Relaxed point defects in NbS2Cl2 (C2/m)

Each is one defect in a periodic cell, named by the atoms that it adds and removes. Nearby atoms may have rearranged, and its site needn't be the most stable one. Unless it was free, the lattice is the bulk crystal's, which may come from another functional.

One Nb vacancy (Cl20Nb9S20, charge -1), relaxed in r2SCAN+rVV10:
49
Lattice="-8.6382 0 6.2181 -7.006 -5.5534 -6.24 7.006 -5.5534 6.24" pbc="T T T"
S -6.961 -5.496 -4.542
S -9.514 -5.53 -2.069
S -3.424 -5.557 -2.046
Cl -4.25 -2.241 -1.407
S -11.178 -5.519 -0.956
S -5.035 -5.561 -0.853
Nb -9.38 -6.977 -0.035
Nb -3.164 -7.028 0.004
Nb -9.353 -4.107 -0.017
Nb -3.192 -4.149 0.012
S -14.063 -5.455 0.496
S -7.544 -5.56 0.878
S -1.37 -5.605 0.914
Cl -8.276 -8.812 1.429
Cl -5.242 -7.815 1.414
Cl 1.289 -7.763 1.432
Cl -11.313 -3.309 1.422
Cl -2.226 -8.709 1.544
Cl 1.188 -3.297 1.469
Cl -5.09 -3.224 1.474
Cl -1.944 -2.401 1.491
Cl -8.2 -2.304 1.465
S -9.194 -5.567 2.017
S -3.027 -5.556 2.045
S 0.558 -5.564 4.202
S -5.603 -5.546 4.17
Cl -6.391 -8.695 4.652
Cl -9.824 -3.31 4.744
Cl -3.543 -3.22 4.742
Cl -6.694 -2.4 4.723
Cl -0.358 -8.816 4.79
Cl -9.919 -7.765 4.776
Cl -3.383 -7.808 4.806
Cl 2.677 -3.31 4.794
Cl -0.433 -2.305 4.752
S -7.259 -5.601 5.299
S -1.09 -5.559 5.341
S 5.388 -5.501 5.661
Nb -5.465 -7.022 6.209
Nb -5.442 -4.144 6.206
Nb 0.719 -4.107 6.238
Nb -8.642 -1.721 6.212
Nb 0.747 -6.979 6.252
S -3.598 -5.554 7.075
S 2.543 -5.52 7.177
Cl -4.387 -2.235 7.622
S -5.212 -5.558 8.263
S 0.878 -5.537 8.287
S -1.686 -5.499 10.735

One Nb vacancy (Cl20Nb9S20, charge -3), relaxed in r2SCAN+rVV10:
49
Lattice="-8.6382 0 6.2181 -7.006 -5.5534 -6.24 7.006 -5.5534 6.24" pbc="T T T"
S -6.677 -5.874 -4.029
S -9.547 -5.536 -2.075
S -3.432 -5.539 -2.002
Cl -4.325 -8.82 -1.43
Cl -4.264 -2.265 -1.412
S -11.213 -5.528 -0.935
S -5.01 -5.555 -0.775
Nb -9.405 -6.973 -0.029
Nb -3.115 -7.005 0.042
Nb -9.374 -4.114 -0.036
Nb -3.134 -4.14 0.049
Nb -0.001 -1.401 0.002
S -14.054 -5.377 0.682
S -7.565 -5.557 0.881
S -1.348 -5.58 1.014
Cl -8.266 -8.815 1.428
Cl -5.207 -7.85 1.446
Cl 1.255 -7.68 1.423
Cl 1.188 -3.378 1.373
Cl -8.195 -2.308 1.416
Cl -2.149 -8.724 1.524
Cl -5.091 -3.199 1.486
Cl -1.961 -2.338 1.486
S -9.219 -5.549 2.016
S -3.033 -5.561 2.098
S -5.603 -5.554 4.114
S 0.585 -5.545 4.195
Cl -6.484 -8.721 4.685
Cl -3.547 -3.197 4.725
Cl -6.676 -2.337 4.732
Cl -0.369 -8.815 4.781
Cl -3.428 -7.849 4.764
Cl -9.886 -7.685 4.793
Cl -9.824 -3.373 4.845
Cl -0.442 -2.31 4.793
S -7.287 -5.577 5.199
S -1.071 -5.556 5.328
S 5.417 -5.379 5.531
Nb -5.521 -7.003 6.17
Nb 0.768 -6.974 6.239
Nb -5.5 -4.14 6.165
Nb 0.738 -4.114 6.247
S -3.623 -5.557 6.982
S 2.575 -5.53 7.147
Cl -4.31 -8.821 7.642
Cl -4.37 -2.266 7.625
S -5.195 -5.542 8.215
S 0.908 -5.543 8.286
S -1.955 -5.871 10.244

One Nb vacancy (Cl20Nb9S20, charge -5), loosely relaxed in r2SCAN+rVV10:
49
Lattice="-8.6382 0 6.2181 -7.006 -5.5534 -6.24 7.006 -5.5534 6.24" pbc="T T T"
S -6.662 -5.938 -4.012
S -9.416 -5.528 -2.026
S -3.267 -5.529 -2.018
Cl -4.287 -2.244 -1.452
S -11.108 -5.521 -0.915
S -5.289 -5.547 -0.754
Nb -3.222 -6.98 -0.02
Nb -3.241 -4.189 -0.019
Nb -0.04 -1.416 0.026
Nb -9.29 -6.906 0.063
Nb -9.261 -4.161 0.055
S -7.196 -5.546 0.694
S -14.062 -5.39 0.696
S -1.439 -5.588 0.979
Cl 1.164 -3.428 1.349
Cl -5.197 -7.911 1.449
Cl 1.235 -7.638 1.39
Cl -8.222 -8.821 1.486
Cl -2.179 -8.713 1.544
Cl -5.083 -3.133 1.492
Cl -1.983 -2.353 1.482
Cl -8.154 -2.286 1.482
S -9.456 -5.545 2.039
S -3.138 -5.566 2.051
S -5.584 -5.545 4.085
S 0.536 -5.548 4.202
Cl -6.455 -8.735 4.686
Cl -3.535 -3.177 4.748
Cl -6.676 -2.319 4.74
Cl -0.367 -8.706 4.764
Cl -3.406 -7.852 4.796
Cl -9.93 -7.815 4.835
Cl 2.64 -3.289 4.767
Cl -0.447 -2.413 4.776
Cl -9.81 -3.304 4.869
S -7.277 -5.585 5.155
S -1.095 -5.559 5.37
S 5.392 -5.391 5.565
Nb -5.484 -6.992 6.148
Nb -5.486 -4.138 6.146
Nb 0.765 -6.967 6.248
Nb 0.732 -4.121 6.251
S -3.609 -5.536 6.99
S 2.598 -5.527 7.12
Cl -4.326 -8.739 7.64
Cl -4.395 -2.338 7.619
S -5.206 -5.545 8.191
S 0.957 -5.54 8.293
S -1.975 -5.813 10.265

One Nb vacancy (Cl20Nb9S20, charge -2, atomic moments summing to 0.9 μB), loosely relaxed in r2SCAN+rVV10:
49
Lattice="-8.6382 0 6.2181 -7.006 -5.5534 -6.24 7.006 -5.5534 6.24" pbc="T T T"
S -6.983 -5.481 -4.548
S -9.511 -5.529 -2.074
S -3.464 -5.568 -2.042
Cl -4.331 -8.863 -1.431
Cl -4.268 -2.234 -1.408
S -11.179 -5.516 -0.962
S -5.048 -5.557 -0.821
Nb -9.382 -6.976 -0.039
Nb -3.17 -7.023 0.018
Nb -9.355 -4.103 -0.025
Nb -3.173 -4.147 0.001
S -14.076 -5.461 0.51
S -7.547 -5.555 0.873
S -1.379 -5.603 0.931
Cl -8.277 -8.81 1.428
Cl -5.258 -7.814 1.426
Cl 1.292 -7.734 1.419
Cl 1.24 -3.377 1.503
Cl -5.1 -3.215 1.473
Cl -1.959 -2.425 1.502
Cl -8.204 -2.304 1.46
Cl -2.248 -8.683 1.577
S -9.197 -5.562 2.01
S -3.042 -5.547 2.05
S 0.562 -5.559 4.208
S -5.59 -5.535 4.165
Cl -6.375 -8.673 4.625
Cl -9.871 -3.394 4.71
Cl -3.533 -3.212 4.742
Cl -6.672 -2.42 4.71
Cl -0.357 -8.813 4.79
Cl -3.371 -7.808 4.793
Cl -9.922 -7.734 4.79
Cl -0.429 -2.305 4.755
S -7.252 -5.597 5.283
S -1.087 -5.556 5.346
S 5.402 -5.501 5.658
Nb -5.462 -7.017 6.195
Nb -5.459 -4.141 6.215
Nb 0.721 -4.104 6.243
Nb -8.639 -1.746 6.21
Nb 0.749 -6.978 6.254
S -3.586 -5.552 7.042
S 2.544 -5.518 7.181
Cl -4.304 -8.86 7.647
Cl -4.368 -2.229 7.623
S -5.174 -5.566 8.258
S 0.876 -5.538 8.29
S -1.668 -5.479 10.748

One S vacancy (Cl20Nb10S19, charge -2), loosely relaxed in r2SCAN+rVV10:
49
Lattice="-8.6382 0 6.2181 -7.006 -5.5534 -6.24 7.006 -5.5534 6.24" pbc="T T T"
S -6.226 -5.556 -4.766
S -3.445 -5.551 -1.986
S -9.544 -5.548 -2.046
Cl -4.329 -8.7 -1.458
Cl -4.328 -2.406 -1.458
S -11.206 -5.553 -0.924
S -5.016 -5.552 -0.751
Nb -9.382 -6.989 -0.005
Nb -3.141 -6.988 0.033
Nb -9.383 -4.118 -0.002
Nb -3.14 -4.118 0.034
S -7.571 -5.553 0.929
S -1.291 -5.554 0.879
Cl 1.141 -7.831 1.39
Cl 1.141 -3.278 1.39
Cl -8.236 -8.772 1.452
Cl -1.909 -8.771 1.479
Cl -5.032 -7.871 1.54
Cl -5.032 -3.236 1.538
Cl -8.234 -2.337 1.454
Cl -1.91 -2.336 1.478
S -9.245 -5.557 2.033
S -2.899 -5.555 2.076
S -5.662 -5.551 4.182
S 0.69 -5.55 4.245
Cl -9.897 -7.767 4.698
Cl -9.897 -3.34 4.697
Cl -6.682 -8.843 4.826
Cl -0.423 -8.809 4.822
Cl -3.555 -7.842 4.799
Cl -3.554 -3.264 4.798
Cl -6.676 -2.26 4.829
Cl -0.422 -2.297 4.819
S -7.345 -5.552 5.271
S -0.975 -5.552 5.371
S 4.787 -5.552 5.493
Nb -8.801 -9.722 6.067
Nb -8.805 -1.384 6.065
Nb -5.546 -6.992 6.227
Nb -5.544 -4.116 6.228
Nb 0.859 -6.951 6.313
Nb 0.86 -4.156 6.314
S 2.913 -5.554 6.963
S -3.713 -5.555 7.144
Cl -4.402 -8.861 7.654
Cl -4.399 -2.247 7.655
S -5.376 -5.557 8.263
S 0.827 -5.556 8.288
S -1.666 -5.554 10.355

One S vacancy (Cl20Nb10S19, charge -4), loosely relaxed in r2SCAN+rVV10:
49
Lattice="-8.6382 0 6.2181 -7.006 -5.5534 -6.24 7.006 -5.5534 6.24" pbc="T T T"
S -6.209 -5.556 -4.734
S -3.305 -5.551 -1.959
S -9.543 -5.549 -2.044
Cl -4.314 -8.68 -1.428
Cl -4.314 -2.425 -1.429
S -11.218 -5.551 -0.942
S -4.893 -5.552 -0.736
Nb -0.159 -1.366 -0.142
Nb -9.402 -6.984 -0.002
Nb -9.403 -4.122 0
Nb -3.006 -6.935 0.099
Nb -3.005 -4.171 0.099
S -0.911 -5.554 0.717
S -7.578 -5.554 0.944
Cl -8.257 -8.784 1.435
Cl 1.155 -7.964 1.408
Cl 1.154 -3.144 1.412
Cl -8.254 -2.325 1.436
Cl -1.868 -8.792 1.52
Cl -5.034 -7.925 1.528
Cl -5.039 -3.184 1.525
Cl -1.87 -2.315 1.521
S -9.254 -5.557 2.042
S -3.046 -5.554 2.085
S -5.552 -5.551 4.183
S 0.702 -5.548 4.227
Cl -9.898 -7.889 4.668
Cl -9.897 -3.218 4.667
Cl -6.724 -8.845 4.776
Cl -0.404 -8.832 4.837
Cl -3.539 -7.882 4.809
Cl -3.542 -3.222 4.809
Cl -6.72 -2.258 4.782
Cl -0.404 -2.274 4.834
S -0.964 -5.552 5.351
S -7.741 -5.552 5.469
S 4.768 -5.553 5.496
Nb -8.793 -9.743 6.075
Nb -5.674 -6.942 6.162
Nb -5.675 -4.166 6.164
Nb 0.883 -6.943 6.303
Nb 0.883 -4.161 6.304
S 2.94 -5.554 6.969
S -3.835 -5.555 7.134
Cl -4.419 -8.868 7.622
Cl -4.418 -2.239 7.623
S -5.516 -5.559 8.236
S 0.819 -5.554 8.279
S -1.692 -5.556 10.344

One S vacancy (Cl20Nb10S19, charge -1, atomic moments summing to 0.6 μB), loosely relaxed in r2SCAN+rVV10:
49
Lattice="-8.6382 0 6.2181 -7.006 -5.5534 -6.24 7.006 -5.5534 6.24" pbc="T T T"
S -6.191 -5.558 -4.658
S -9.555 -5.55 -2.039
S -3.391 -5.551 -2.008
Cl -4.318 -8.775 -1.45
Cl -4.316 -2.33 -1.449
S -11.21 -5.55 -0.905
S -4.993 -5.552 -0.813
Nb -9.391 -6.989 -0.002
Nb -3.138 -6.991 0.017
Nb -9.389 -4.118 -0.001
Nb -3.136 -4.115 0.018
S -7.567 -5.555 0.91
S -1.307 -5.555 0.908
Cl 1.156 -7.831 1.413
Cl 1.154 -3.278 1.414
Cl -8.227 -8.804 1.454
Cl -1.924 -8.842 1.452
Cl -5.065 -7.873 1.486
Cl -5.065 -3.234 1.486
Cl -8.222 -2.305 1.454
Cl -1.923 -2.265 1.452
S -9.226 -5.555 2.036
S -2.947 -5.556 2.061
S 0.597 -5.551 4.209
S -5.662 -5.55 4.187
Cl -9.86 -7.785 4.734
Cl -9.859 -3.323 4.734
Cl -6.669 -8.902 4.838
Cl -0.429 -8.813 4.799
Cl -3.564 -7.853 4.792
Cl -3.567 -3.251 4.792
Cl -0.431 -2.294 4.799
Cl -6.667 -2.201 4.843
S -7.337 -5.552 5.288
S -1.06 -5.553 5.345
S 5.072 -5.553 5.354
Nb -8.699 -9.694 6.143
Nb -8.702 -1.414 6.142
Nb -5.529 -6.993 6.231
Nb -5.529 -4.113 6.233
Nb 0.772 -6.979 6.257
Nb 0.772 -4.127 6.258
S -3.703 -5.554 7.135
S 2.65 -5.554 7.084
Cl -4.382 -8.848 7.666
Cl -4.383 -2.257 7.667
S -5.362 -5.557 8.263
S 0.903 -5.554 8.278
S -1.8 -5.554 10.381

One S vacancy (Cl20Nb10S19, charge -5, atomic moments summing to 0.6 μB), loosely relaxed in r2SCAN+rVV10:
49
Lattice="-8.6382 0 6.2181 -7.006 -5.5534 -6.24 7.006 -5.5534 6.24" pbc="T T T"
S -6.243 -5.556 -4.71
S -9.5 -5.55 -2.028
S -3.235 -5.552 -2
Cl -4.326 -8.688 -1.457
Cl -4.327 -2.417 -1.457
S -11.181 -5.552 -0.926
S -4.98 -5.552 -0.748
Nb -0.167 -9.743 -0.134
Nb -0.17 -1.366 -0.132
Nb -9.357 -6.967 0.029
Nb -9.357 -4.14 0.03
Nb -3.05 -6.922 0.058
Nb -3.05 -4.183 0.058
S -0.939 -5.554 0.703
S -7.457 -5.554 0.864
Cl -8.235 -8.789 1.45
Cl 1.153 -7.966 1.423
Cl 1.151 -3.144 1.426
Cl -1.88 -8.787 1.505
Cl -5.031 -7.948 1.517
Cl -5.036 -3.159 1.516
Cl -8.231 -2.319 1.452
Cl -1.882 -2.32 1.506
S -9.303 -5.557 2.054
S -3.093 -5.553 2.054
S -5.552 -5.551 4.204
S 0.679 -5.549 4.22
Cl -9.899 -7.912 4.667
Cl -9.899 -3.196 4.666
Cl -6.716 -8.857 4.803
Cl -0.41 -8.782 4.823
Cl -3.539 -7.878 4.83
Cl -3.54 -3.226 4.829
Cl -0.408 -2.321 4.822
Cl -6.713 -2.248 4.808
S -0.976 -5.55 5.36
S -7.746 -5.553 5.488
S 4.757 -5.553 5.491
Nb -5.667 -6.942 6.178
Nb -5.668 -4.166 6.18
Nb 0.879 -6.942 6.296
Nb 0.881 -4.162 6.296
S 2.952 -5.554 6.947
S -3.829 -5.555 7.153
Cl -4.413 -8.845 7.631
Cl -4.413 -2.264 7.632
S -5.513 -5.558 8.251
S 0.823 -5.553 8.272
S -1.688 -5.556 10.355

One Cl vacancy (Cl19Nb10S20, charge +1), loosely relaxed in r2SCAN+rVV10:
49
Lattice="-8.6382 0 6.2181 -7.006 -5.5534 -6.24 7.006 -5.5534 6.24" pbc="T T T"
S -6.955 -5.641 -4.174
S -3.308 -5.58 -2.072
S -9.548 -5.55 -2.06
Cl -4.31 -8.83 -1.464
Cl -4.299 -2.31 -1.479
S -4.957 -5.57 -0.931
S -11.201 -5.519 -0.927
Nb -0.145 -9.765 0.019
Nb -9.381 -6.972 -0.012
Nb -3.141 -7.009 -0.029
Nb -9.357 -4.098 -0.034
Nb -3.125 -4.142 -0.034
Nb -0.023 -1.493 0.009
S -1.286 -5.589 0.842
S -7.562 -5.539 0.897
S -13.911 -5.527 0.953
Cl -8.208 -8.795 1.45
Cl -5.069 -7.852 1.442
Cl -5.071 -3.274 1.422
Cl -1.962 -2.363 1.438
Cl -8.207 -2.296 1.434
Cl -1.886 -8.775 1.477
Cl 1.192 -3.259 1.46
S -2.92 -5.574 2.006
S -9.226 -5.522 2.016
S -5.715 -5.452 4.117
S 0.568 -5.554 4.195
Cl -9.845 -7.93 4.749
Cl -3.448 -7.789 4.659
Cl -9.791 -3.3 4.748
Cl -0.389 -8.821 4.778
Cl -3.536 -3.248 4.778
Cl -6.676 -2.275 4.795
Cl -0.422 -2.292 4.793
Cl -6.753 -8.756 5.064
S 5.128 -5.66 5.305
S -1.072 -5.556 5.347
S -7.265 -5.581 5.399
Nb -5.267 -6.91 6.054
Nb 0.76 -6.993 6.233
Nb -5.473 -4.073 6.217
Nb 0.753 -4.115 6.234
S 2.585 -5.549 7.133
S -3.646 -5.476 7.221
Cl -4.363 -8.737 7.606
Cl -4.349 -2.252 7.669
S -5.418 -5.631 8.18
S 0.936 -5.553 8.274
S -1.823 -5.599 10.427

One Cl vacancy (Cl19Nb10S20, charge -1), loosely relaxed in r2SCAN+rVV10:
49
Lattice="-8.6382 0 6.2181 -7.006 -5.5534 -6.24 7.006 -5.5534 6.24" pbc="T T T"
S -6.817 -5.519 -4.215
S -9.552 -5.575 -2.056
S -3.312 -5.551 -2.035
Cl -4.316 -2.31 -1.468
Cl -4.295 -8.81 -1.444
S -11.214 -5.57 -0.933
S -4.948 -5.56 -0.878
Nb -9.396 -7.002 -0.007
Nb -3.099 -6.985 0.004
Nb -9.402 -4.12 -0.026
Nb -3.12 -4.109 -0.002
S -7.57 -5.552 0.879
S -13.809 -5.519 0.858
S -1.273 -5.533 0.877
Cl -5.078 -3.251 1.442
Cl -8.221 -2.302 1.429
Cl -8.186 -8.797 1.453
Cl -1.815 -8.691 1.48
Cl -5.044 -7.865 1.456
Cl 1.178 -3.227 1.469
Cl -1.949 -2.297 1.453
S -9.215 -5.551 2.021
S -2.921 -5.546 2.038
S -5.734 -5.48 4.128
S 0.575 -5.55 4.2
Cl -3.503 -7.895 4.709
Cl -9.826 -7.847 4.735
Cl -6.696 -8.791 4.794
Cl -0.408 -8.823 4.787
Cl -9.818 -3.261 4.765
Cl -3.553 -3.269 4.794
Cl -6.702 -2.304 4.769
Cl -0.421 -2.301 4.786
S -1.092 -5.551 5.347
S -7.338 -5.633 5.376
S 5.163 -5.562 5.372
Nb -5.464 -7.01 6.128
Nb -8.619 -9.667 6.164
Nb 0.744 -6.991 6.231
Nb -5.532 -4.155 6.234
Nb 0.753 -4.118 6.237
Nb -8.626 -1.427 6.215
S 2.583 -5.558 7.126
S -3.686 -5.537 7.171
Cl -4.375 -8.838 7.644
Cl -4.329 -2.296 7.685
S -5.464 -5.711 8.197
S 0.925 -5.558 8.272
S -1.845 -5.57 10.4

One Cl vacancy (Cl19Nb10S20, charge -3, atomic moments summing to 1.4 μB), loosely relaxed in r2SCAN+rVV10:
49
Lattice="-8.6382 0 6.2181 -7.006 -5.5534 -6.24 7.006 -5.5534 6.24" pbc="T T T"
S -6.995 -5.793 -4.103
S -3.189 -5.614 -2.102
S -9.497 -5.522 -1.973
Cl -4.384 -2.35 -1.569
S -5.366 -5.572 -0.756
S -11.129 -5.494 -0.793
Nb -3.286 -6.972 -0.107
Nb -3.265 -4.219 -0.139
Nb -0.077 -1.564 0.003
Nb -9.253 -6.886 0.11
Nb -9.24 -4.134 0.089
Nb -0.302 -9.884 0.152
S -7.151 -5.526 0.719
S -1.4 -5.614 0.793
S -13.977 -5.653 0.988
Cl -5.093 -7.952 1.448
Cl 1.153 -3.34 1.409
Cl -5.064 -3.151 1.406
Cl -2.028 -2.423 1.377
Cl -11.322 -7.828 1.495
Cl -8.118 -2.303 1.514
Cl -2.013 -8.751 1.552
Cl -8.133 -8.74 1.551
S -3.046 -5.575 1.951
S -9.311 -5.499 2.08
S -5.44 -5.348 4.088
S 0.54 -5.551 4.176
Cl -0.456 -8.699 4.739
Cl -3.551 -7.941 4.684
Cl -9.783 -3.321 4.716
Cl 2.611 -3.264 4.714
Cl -9.901 -8.055 4.782
Cl -3.485 -3.08 4.81
Cl -0.461 -2.378 4.775
Cl -6.63 -2.224 4.812
S 5.093 -5.759 5.203
S -7.12 -5.455 5.184
S -1.233 -5.533 5.445
Nb -5.206 -6.79 6.115
Nb 0.706 -6.957 6.198
Nb 0.697 -4.134 6.208
Nb -5.357 -4.034 6.227
Cl -7.133 -8.231 6.438
S 2.581 -5.54 7.036
S -3.42 -5.419 7.088
Cl -4.226 -8.625 7.682
S -5.398 -5.536 8.204
S 0.98 -5.554 8.252
S -1.764 -5.587 10.471

One Cl vacancy (Cl19Nb10S20, charge -2, atomic moments summing to 0.8 μB), loosely relaxed in r2SCAN+rVV10:
49
Lattice="-8.6382 0 6.2181 -7.006 -5.5534 -6.24 7.006 -5.5534 6.24" pbc="T T T"
S -7.028 -5.786 -4.089
S -3.193 -5.623 -2.088
S -9.451 -5.522 -1.977
Cl -4.369 -2.318 -1.564
S -11.102 -5.483 -0.825
S -5.351 -5.58 -0.736
Nb -3.286 -6.99 -0.101
Nb -3.259 -4.219 -0.131
Nb -0.1 -1.565 0.022
Nb -9.256 -6.889 0.112
Nb -9.228 -4.117 0.081
Nb -0.293 -9.874 0.151
S -7.164 -5.528 0.718
S -1.412 -5.623 0.803
S -14.002 -5.657 1.014
Cl 1.153 -3.351 1.421
Cl -5.062 -3.163 1.421
Cl -2.026 -2.447 1.406
Cl -8.144 -8.786 1.548
Cl -5.096 -7.954 1.468
Cl -11.354 -7.791 1.476
Cl -8.117 -2.261 1.506
Cl -2.005 -8.767 1.552
S -3.062 -5.586 1.956
S -9.321 -5.484 2.068
S -5.497 -5.317 4.066
S 0.477 -5.541 4.195
Cl -3.491 -7.889 4.661
Cl -9.799 -3.316 4.723
Cl 2.609 -3.296 4.718
Cl -0.409 -8.707 4.755
Cl -9.915 -8.064 4.783
Cl -3.483 -3.11 4.815
Cl -0.446 -2.391 4.801
Cl -6.662 -2.199 4.802
S -7.153 -5.449 5.193
S 5.067 -5.749 5.262
S -1.122 -5.568 5.409
Nb -5.206 -6.786 6.054
Cl -7.056 -8.355 6.172
Nb 0.763 -6.983 6.222
Nb 0.734 -4.123 6.242
Nb -5.409 -3.989 6.199
S 2.618 -5.538 7.059
S -3.572 -5.36 7.205
Cl -4.234 -8.597 7.65
S -5.336 -5.522 8.186
S 1.019 -5.566 8.27
S -1.815 -5.594 10.487

One interstitial Nb atom (Cl20Nb11S20, charge +1), loosely relaxed in r2SCAN+rVV10:
51
Lattice="-8.6382 0 6.2181 -7.006 -5.5534 -6.24 7.006 -5.5534 6.24" pbc="T T T"
S -7.16 -5.569 -3.856
Nb -5.054 -6.593 -3.131
S -2.957 -5.559 -2.398
S -9.607 -5.565 -2.054
S -11.249 -5.563 -0.851
S -5.244 -5.561 -0.931
Nb -3.212 -4.128 -0.25
Nb -3.165 -6.982 -0.223
Nb -9.384 -6.982 -0.017
Nb -9.385 -4.128 -0.017
Nb 0.092 -9.684 0.233
Nb 0.042 -1.43 0.204
S -1.388 -5.531 0.695
S -7.52 -5.563 0.812
S -13.522 -5.565 0.881
Cl -5.06 -7.888 1.252
Cl -5.091 -3.269 1.284
Cl -8.174 -8.817 1.408
Cl -2.004 -2.409 1.426
Cl -8.171 -2.301 1.43
Cl -1.959 -8.68 1.458
Cl 1.217 -7.837 1.586
Cl 1.195 -3.237 1.692
S -3.064 -5.546 1.791
S -9.156 -5.564 2.021
S 0.462 -5.589 4.11
S -5.746 -5.551 4.266
Cl 2.681 -3.231 4.53
Cl 2.665 -7.834 4.639
Cl -0.482 -8.786 4.726
Cl -9.804 -3.124 4.742
Cl -0.465 -2.383 4.664
Cl -9.759 -7.963 4.777
Cl -3.591 -7.853 4.775
Cl -3.593 -3.265 4.806
Cl -6.67 -8.821 4.916
Cl -6.705 -2.342 4.947
S -1.152 -5.579 5.297
S -7.334 -5.568 5.492
S 5.272 -5.53 5.53
Nb 0.707 -7.01 6.149
Nb 0.688 -4.148 6.146
Nb -5.466 -7.011 6.295
Nb -5.451 -4.151 6.304
S 2.575 -5.565 6.951
S -3.609 -5.578 7.152
Cl -4.278 -8.789 7.718
Cl -4.304 -2.381 7.791
S 0.988 -5.555 8.178
S -5.224 -5.598 8.338
S -1.694 -5.545 10.649

One interstitial Nb atom (Cl20Nb11S20, charge +3), relaxed in r2SCAN+rVV10:
51
Lattice="-8.6382 0 6.2181 -7.006 -5.5534 -6.24 7.006 -5.5534 6.24" pbc="T T T"
S -6.928 -5.547 -4.157
S -3.289 -5.557 -2.156
S -9.581 -5.562 -1.912
Cl -4.294 -8.819 -1.515
Cl -4.294 -2.288 -1.512
S -4.976 -5.553 -1.028
S -11.367 -5.544 -0.879
Nb -3.137 -7.004 -0.064
Nb -3.135 -4.106 -0.064
Nb -0.032 -9.661 -0.015
Nb -9.296 -7.024 0.044
Nb -9.288 -4.077 0.042
Nb -0.032 -1.446 -0.016
S -1.306 -5.558 0.817
S -7.513 -5.562 0.888
S -13.837 -5.58 0.992
Cl -1.97 -8.793 1.419
Cl 1.162 -7.872 1.435
Cl -5.067 -7.82 1.377
Cl -5.068 -3.288 1.38
Cl 1.155 -3.246 1.436
Cl -1.969 -2.316 1.411
Cl -8.15 -8.772 1.459
Cl -8.147 -2.331 1.455
Nb -11.536 -5.574 1.577
S -2.947 -5.553 1.956
S -9.053 -5.533 2.23
S -5.679 -5.553 4.17
S 0.52 -5.551 4.165
Cl -9.814 -7.886 4.742
Cl -9.809 -3.225 4.74
Cl -6.705 -8.837 4.787
Cl -0.436 -8.814 4.768
Cl -6.7 -2.276 4.788
Cl -0.439 -2.299 4.765
Cl -3.578 -7.897 4.864
Cl -3.583 -3.207 4.869
S -7.364 -5.556 5.272
S 5.167 -5.551 5.32
S -1.081 -5.552 5.372
Nb -5.584 -6.985 6.209
Nb 0.784 -6.982 6.198
Nb -5.586 -4.13 6.213
Nb 0.785 -4.122 6.197
S -3.751 -5.559 7.139
S 2.611 -5.555 7.093
Cl -4.237 -8.703 7.875
Cl -4.234 -2.435 7.885
S 0.97 -5.551 8.244
S -5.426 -5.562 8.256
S -1.82 -5.552 10.41

One interstitial Nb atom (Cl20Nb11S20, charge -1, atomic moments summing to 1.7 μB), loosely relaxed in r2SCAN+rVV10:
51
Lattice="-8.6382 0 6.2181 -7.006 -5.5534 -6.24 7.006 -5.5534 6.24" pbc="T T T"
S -7.329 -5.491 -3.931
Nb -5.289 -6.519 -3.068
S -3.009 -5.595 -2.364
S -9.632 -5.552 -2.061
S -11.269 -5.577 -0.823
S -5.252 -5.549 -0.801
Nb -3.164 -6.966 -0.214
Nb -3.204 -4.168 -0.232
Nb -9.373 -6.974 -0.035
Nb -9.393 -4.154 -0.007
Nb 0.072 -9.688 0.194
Nb 0.01 -1.375 0.245
S -1.368 -5.537 0.73
S -7.523 -5.569 0.848
S -13.576 -5.558 0.885
Cl -5.058 -7.931 1.319
Cl -5.099 -3.242 1.341
Cl -8.153 -8.823 1.381
Cl -1.981 -8.663 1.416
Cl -2.039 -2.423 1.419
Cl -8.175 -2.312 1.437
Cl 1.23 -7.829 1.558
Cl 1.223 -3.143 1.715
S -3.05 -5.558 1.827
S -9.211 -5.585 2.028
S 0.516 -5.597 4.13
S -5.739 -5.595 4.208
Cl 2.7 -3.277 4.611
Cl 2.652 -7.853 4.662
Cl -3.505 -3.262 4.726
Cl -0.389 -2.361 4.658
Cl -0.484 -8.783 4.754
Cl -9.751 -7.931 4.768
Cl -3.577 -7.876 4.762
Cl -9.793 -3.139 4.772
Cl -6.666 -8.804 4.872
Cl -6.662 -2.37 4.933
S -1.119 -5.573 5.296
S -7.313 -5.541 5.458
S 5.246 -5.519 5.462
Nb 0.726 -7.011 6.178
Nb -5.377 -4.162 6.209
Nb 0.743 -4.17 6.169
Nb -5.464 -7.007 6.264
S 2.599 -5.588 7.01
S -3.575 -5.622 7.12
Cl -4.281 -8.783 7.708
Cl -4.235 -2.405 7.687
S 0.992 -5.577 8.214
S -5.22 -5.55 8.278
S -1.686 -5.567 10.623

One interstitial Nb atom (Cl20Nb11S20, charge -3, atomic moments summing to 1.7 μB), loosely relaxed in r2SCAN+rVV10:
51
Lattice="-8.6382 0 6.2181 -7.006 -5.5534 -6.24 7.006 -5.5534 6.24" pbc="T T T"
S -7.35 -5.443 -3.938
Nb -5.313 -6.526 -3.086
S -3.028 -5.58 -2.353
S -9.648 -5.56 -2.054
Cl -4.272 -8.784 -1.627
Cl -4.343 -2.349 -1.582
S -11.282 -5.586 -0.803
S -5.268 -5.555 -0.791
Nb -3.186 -6.951 -0.204
Nb -3.232 -4.159 -0.215
Nb -9.37 -6.971 -0.025
Nb -9.387 -4.169 -0.003
Nb 0.087 -9.667 0.181
Nb 0.011 -1.338 0.281
S -7.505 -5.575 0.844
S -1.385 -5.526 0.753
S -13.565 -5.556 0.862
Cl -5.074 -7.952 1.285
Cl -5.126 -3.227 1.316
Cl -8.149 -8.729 1.417
Cl -2.007 -8.666 1.39
Cl -2.093 -2.402 1.421
Cl 1.221 -7.86 1.549
Cl -8.165 -2.417 1.462
S -3.065 -5.555 1.847
Cl 1.136 -3.098 1.762
S -9.196 -5.587 2.036
S 0.687 -5.58 4.122
S -5.598 -5.62 4.209
Cl -0.437 -2.352 4.636
Cl -0.515 -8.796 4.715
Cl -3.578 -7.989 4.734
Cl -3.488 -3.177 4.694
Cl -9.73 -7.896 4.77
Cl -9.774 -3.148 4.807
Cl -6.645 -8.78 4.897
Cl -6.604 -2.442 4.962
S 5.261 -5.504 5.433
S -1.474 -5.598 5.453
S -7.183 -5.549 5.451
Nb 0.618 -6.975 6.11
Nb 0.618 -4.227 6.105
Nb -5.228 -4.228 6.246
Nb -5.336 -6.967 6.315
S -3.19 -5.61 6.937
S 2.493 -5.589 6.99
Cl -4.216 -2.414 7.723
Cl -4.239 -8.781 7.75
S 0.871 -5.586 8.183
S -5.398 -5.529 8.263
S -1.649 -5.577 10.625
